Relaxed structures: Fm-3m NiSi2(111) on Pbcn AlTaO4(010)

5 cells of NiSi2(111) on 3 of AlTaO4(010), with [1-21] along [10-1]; the film is strained by +4.6% and −2.8% in the plane and −0.3% along its normal. The learned potential PET-MAD placed the film on the substrate, for up to three pairs of terminations. DFT then relaxed up to 6 Å on each side of the interface, with the rest of the substrate held and the rest of the film rigid, and the same atoms of each slab alone.

The strained slab of Fm-3m NiSi2(111) alone (20 Ni and 40 Si atoms), relaxed in r2SCAN+rVV10:
60
Lattice="4.4625 4.7488 0 -8.925 4.7488 0 0 0 24" pbc="T T F"
Si -4.307 3.692 6.69
Si -0.737 4.642 6.69
Si 2.833 5.592 6.69
Si -6.984 6.542 6.69
Si -3.414 7.492 6.69
Ni -0.149 2.461 7.401
Ni -6.397 4.36 7.401
Ni -2.827 5.31 7.401
Ni 0.743 6.26 7.401
Ni -5.504 8.159 7.401
Si -2.242 3.138 8.099
Si 1.328 4.087 8.099
Si -8.489 5.037 8.099
Si -4.919 5.987 8.099
Si -1.349 6.936 8.099
Si -0.152 2.465 9.681
Si -6.4 4.364 9.681
Si -2.83 5.314 9.681
Si 0.74 6.263 9.681
Si -5.507 8.163 9.681
Ni -2.247 3.137 10.451
Ni 1.323 4.087 10.451
Ni -8.494 5.036 10.451
Ni -4.924 5.986 10.451
Ni -1.354 6.936 10.451
Si -1.666 0.968 11.218
Si -4.344 3.817 11.218
Si -0.774 4.767 11.218
Si -7.021 6.666 11.218
Si -3.451 7.616 11.218
Si -2.261 3.163 12.782
Si 1.309 4.112 12.782
Si -8.508 5.062 12.782
Si -4.939 6.012 12.782
Si -1.368 6.962 12.782
Ni -1.68 1 13.526
Ni -4.357 3.849 13.526
Ni -0.787 4.798 13.526
Ni -7.035 6.698 13.526
Ni -3.465 7.648 13.526
Si -0.202 2.628 14.314
Si -6.45 4.527 14.314
Si -2.88 5.477 14.314
Si 0.69 6.427 14.314
Si -5.557 8.326 14.314
Si -1.668 0.959 15.885
Si -4.346 3.809 15.885
Si -0.776 4.758 15.885
Si -7.023 6.658 15.885
Si -3.453 7.608 15.885
Ni -0.195 2.594 16.598
Ni -6.442 4.493 16.598
Ni -2.872 5.443 16.598
Ni 0.698 6.393 16.598
Ni -5.55 8.292 16.598
Si 0.387 0.434 17.351
Si -2.29 3.284 17.351
Si 1.28 4.233 17.351
Si -4.968 6.133 17.351
Si -1.398 7.083 17.351
